Relaxed structures: Ca2SF2

Shear strain was applied to Ca2SF2 between [0001] and [1-100]. The strain is the decrease of the right angle between them, in hundredths of a radian. Indices refer to the conventional cell of the ordered crystal (P-3m1). Only the atoms relaxed in the strained cells.

Ca2SF2 (P-3m1), relaxed in vdW-DF2 (VASP):
{"group": "P-3m1", "cell": {"a": 3.99, "c": 6.609}, "sites": [["Ca", "2d", "1/3", "2/3", 0.2572], ["F", "2d", "1/3", "2/3", 0.619], ["S", "1a", 0, 0, 0]]}

Ca2SF2 (P-3m1), relaxed in r2SCAN+D4 (our DFT code):
{"group": "P-3m1", "cell": {"a": 3.906, "c": 6.486}, "sites": [["Ca", "2d", "1/3", "2/3", 0.2585], ["F", "2d", "1/3", "2/3", 0.6186], ["S", "1a", 0, 0, 0]]}

Ca2SF2 (P-3m1), relaxed in HSEsol (our DFT code):
{"group": "P-3m1", "cell": {"a": 3.882, "c": 6.453}, "sites": [["Ca", "2d", "1/3", "2/3", 0.2586], ["F", "2d", "1/3", "2/3", 0.6186], ["S", "1a", 0, 0, 0]]}

Ca2SF2 (P-3m1), relaxed in AM05 (SIESTA):
{"group": "P-3m1", "cell": {"a": 3.9, "c": 6.504}, "sites": [["Ca", "2d", "1/3", "2/3", 0.2578], ["F", "2d", "1/3", "2/3", 0.6193], ["S", "1a", 0, 0, 0]]}

Ca2SF2 (P-3m1), +1.5% shear strain between [0001] and [1-100], relaxed in r2SCAN (our DFT code):
{"group": "C2/m", "cell": {"a": 6.783, "b": 3.916, "c": 6.498, "beta": 90.86}, "sites": [["Ca", "4i", 0.1674, 0.5, 0.2586], ["F", "4i", 0.1663, 0.5, 0.6185], ["S", "2a", 0, 0, 0]]}

Ca2SF2 (P-3m1), +1.5% shear strain between [0001] and [1-100], relaxed in PBEsol (our DFT code):
{"group": "C2/m", "cell": {"a": 6.728, "b": 3.884, "c": 6.465, "beta": 90.86}, "sites": [["Ca", "4i", 0.1674, 0.5, 0.2579], ["F", "4i", 0.1662, 0.5, 0.6194], ["S", "2a", 0, 0, 0]]}

Ca2SF2 (P-3m1), +1.5% shear strain between [0001] and [1-100], relaxed in LDA (GPAW):
{"group": "C2/m", "cell": {"a": 6.623, "b": 3.823, "c": 6.381, "beta": 90.86}, "sites": [["Ca", "4i", 0.1675, 0.5, 0.259], ["F", "4i", 0.166, 0.5, 0.6193], ["S", "2a", 0, 0, 0]]}

Ca2SF2 (P-3m1), +1.5% shear strain between [0001] and [1-100], relaxed in vdW-DF2 (VASP):
{"group": "C2/m", "cell": {"a": 6.911, "b": 3.99, "c": 6.609, "beta": 90.86}, "sites": [["Ca", "4i", 0.1673, 0.5, 0.2572], ["F", "4i", 0.1663, 0.5, 0.619], ["S", "2a", 0, 0, 0]]}

Ca2SF2 (P-3m1), +1.5% shear strain between [0001] and [1-100], relaxed in r2SCAN+D4 (our DFT code):
{"group": "C2/m", "cell": {"a": 6.765, "b": 3.906, "c": 6.486, "beta": 90.86}, "sites": [["Ca", "4i", 0.1674, 0.5, 0.2586], ["F", "4i", 0.1662, 0.5, 0.6185], ["S", "2a", 0, 0, 0]]}

Ca2SF2 (P-3m1), +1.5% shear strain between [0001] and [1-100], relaxed in HSEsol (our DFT code):
{"group": "C2/m", "cell": {"a": 6.724, "b": 3.882, "c": 6.454, "beta": 90.86}, "sites": [["Ca", "4i", 0.1674, 0.5, 0.2586], ["F", "4i", 0.1663, 0.5, 0.6186], ["S", "2a", 0, 0, 0]]}

Ca2SF2 (P-3m1), +1.5% shear strain between [0001] and [1-100], relaxed in HSE06 (our DFT code):
{"group": "C2/m", "cell": {"a": 6.806, "b": 3.929, "c": 6.516, "beta": 90.86}, "sites": [["Ca", "4i", 0.1674, 0.5, 0.2578], ["F", "4i", 0.1664, 0.5, 0.6186], ["S", "2a", 0, 0, 0]]}

Ca2SF2 (P-3m1), +1.5% shear strain between [0001] and [1-100], relaxed in AM05 (SIESTA):
{"group": "C2/m", "cell": {"a": 6.756, "b": 3.9, "c": 6.504, "beta": 90.86}, "sites": [["Ca", "4i", 0.1673, 0.5, 0.2579], ["F", "4i", 0.1662, 0.5, 0.6193], ["S", "2a", 0, 0, 0]]}

Ca2SF2 (P-3m1), +3% shear strain between [0001] and [1-100], relaxed in r2SCAN (our DFT code):
{"group": "C2/m", "cell": {"a": 6.784, "b": 3.916, "c": 6.499, "beta": 91.72}, "sites": [["Ca", "4i", 0.1682, 0.5, 0.2586], ["F", "4i", 0.1659, 0.5, 0.6184], ["S", "2a", 0, 0, 0]]}

Ca2SF2 (P-3m1), +3% shear strain between [0001] and [1-100], relaxed in PBEsol (our DFT code):
{"group": "C2/m", "cell": {"a": 6.729, "b": 3.884, "c": 6.466, "beta": 91.72}, "sites": [["Ca", "4i", 0.1682, 0.5, 0.2579], ["F", "4i", 0.1659, 0.5, 0.6194], ["S", "2a", 0, 0, 0]]}

Ca2SF2 (P-3m1), +3% shear strain between [0001] and [1-100], relaxed in LDA (GPAW):
{"group": "C2/m", "cell": {"a": 6.623, "b": 3.823, "c": 6.381, "beta": 91.72}, "sites": [["Ca", "4i", 0.1683, 0.5, 0.2591], ["F", "4i", 0.1654, 0.5, 0.6192], ["S", "2a", 0, 0, 0]]}

Ca2SF2 (P-3m1), +3% shear strain between [0001] and [1-100], relaxed in vdW-DF2 (VASP):
{"group": "C2/m", "cell": {"a": 6.911, "b": 3.99, "c": 6.61, "beta": 91.72}, "sites": [["Ca", "4i", 0.168, 0.5, 0.2573], ["F", "4i", 0.1659, 0.5, 0.6189], ["S", "2a", 0, 0, 0]]}

Ca2SF2 (P-3m1), +3% shear strain between [0001] and [1-100], relaxed in r2SCAN+D4 (our DFT code):
{"group": "C2/m", "cell": {"a": 6.766, "b": 3.906, "c": 6.487, "beta": 91.72}, "sites": [["Ca", "4i", 0.1682, 0.5, 0.2586], ["F", "4i", 0.1658, 0.5, 0.6185], ["S", "2a", 0, 0, 0]]}

Ca2SF2 (P-3m1), +3% shear strain between [0001] and [1-100], relaxed in HSEsol (our DFT code):
{"group": "C2/m", "cell": {"a": 6.724, "b": 3.882, "c": 6.454, "beta": 91.72}, "sites": [["Ca", "4i", 0.1682, 0.5, 0.2587], ["F", "4i", 0.166, 0.5, 0.6185], ["S", "2a", 0, 0, 0]]}

Ca2SF2 (P-3m1), +3% shear strain between [0001] and [1-100], relaxed in HSE06 (our DFT code):
{"group": "C2/m", "cell": {"a": 6.807, "b": 3.929, "c": 6.517, "beta": 91.72}, "sites": [["Ca", "4i", 0.1682, 0.5, 0.2578], ["F", "4i", 0.1662, 0.5, 0.6186], ["S", "2a", 0, 0, 0]]}

Ca2SF2 (P-3m1), +3% shear strain between [0001] and [1-100], relaxed in AM05 (SIESTA):
{"group": "C2/m", "cell": {"a": 6.756, "b": 3.9, "c": 6.505, "beta": 91.72}, "sites": [["Ca", "4i", 0.1681, 0.5, 0.2579], ["F", "4i", 0.1659, 0.5, 0.6192], ["S", "2a", 0, 0, 0]]}

Ca2SF2 (P-3m1), +4.5% shear strain between [0001] and [1-100], relaxed in r2SCAN (our DFT code):
{"group": "C2/m", "cell": {"a": 6.785, "b": 3.916, "c": 6.5, "beta": 92.58}, "sites": [["Ca", "4i", 0.169, 0.5, 0.2587], ["F", "4i", 0.1656, 0.5, 0.6183], ["S", "2a", 0, 0, 0]]}

Ca2SF2 (P-3m1), +4.5% shear strain between [0001] and [1-100], relaxed in PBEsol (our DFT code):
{"group": "C2/m", "cell": {"a": 6.729, "b": 3.884, "c": 6.467, "beta": 92.58}, "sites": [["Ca", "4i", 0.169, 0.5, 0.258], ["F", "4i", 0.1656, 0.5, 0.6193], ["S", "2a", 0, 0, 0]]}

Ca2SF2 (P-3m1), +4.5% shear strain between [0001] and [1-100], relaxed in LDA (GPAW):
{"group": "C2/m", "cell": {"a": 6.624, "b": 3.823, "c": 6.382, "beta": 92.58}, "sites": [["Ca", "4i", 0.1691, 0.5, 0.2591], ["F", "4i", 0.1649, 0.5, 0.6192], ["S", "2a", 0, 0, 0]]}

Ca2SF2 (P-3m1), +4.5% shear strain between [0001] and [1-100], relaxed in vdW-DF2 (VASP):
{"group": "C2/m", "cell": {"a": 6.912, "b": 3.99, "c": 6.611, "beta": 92.58}, "sites": [["Ca", "4i", 0.1687, 0.5, 0.2573], ["F", "4i", 0.1656, 0.5, 0.6188], ["S", "2a", 0, 0, 0]]}

Ca2SF2 (P-3m1), +4.5% shear strain between [0001] and [1-100], relaxed in r2SCAN+D4 (our DFT code):
{"group": "C2/m", "cell": {"a": 6.766, "b": 3.906, "c": 6.487, "beta": 92.58}, "sites": [["Ca", "4i", 0.169, 0.5, 0.2587], ["F", "4i", 0.1655, 0.5, 0.6184], ["S", "2a", 0, 0, 0]]}

Ca2SF2 (P-3m1), +4.5% shear strain between [0001] and [1-100], relaxed in HSEsol (our DFT code):
{"group": "C2/m", "cell": {"a": 6.725, "b": 3.882, "c": 6.455, "beta": 92.58}, "sites": [["Ca", "4i", 0.1691, 0.5, 0.2587], ["F", "4i", 0.1657, 0.5, 0.6184], ["S", "2a", 0, 0, 0]]}

Ca2SF2 (P-3m1), +4.5% shear strain between [0001] and [1-100], relaxed in HSE06 (our DFT code):
{"group": "C2/m", "cell": {"a": 6.808, "b": 3.929, "c": 6.518, "beta": 92.58}, "sites": [["Ca", "4i", 0.169, 0.5, 0.2579], ["F", "4i", 0.1661, 0.5, 0.6184], ["S", "2a", 0, 0, 0]]}

Ca2SF2 (P-3m1), +4.5% shear strain between [0001] and [1-100], relaxed in AM05 (SIESTA):
{"group": "C2/m", "cell": {"a": 6.757, "b": 3.9, "c": 6.506, "beta": 92.58}, "sites": [["Ca", "4i", 0.1688, 0.5, 0.258], ["F", "4i", 0.1655, 0.5, 0.6191], ["S", "2a", 0, 0, 0]]}
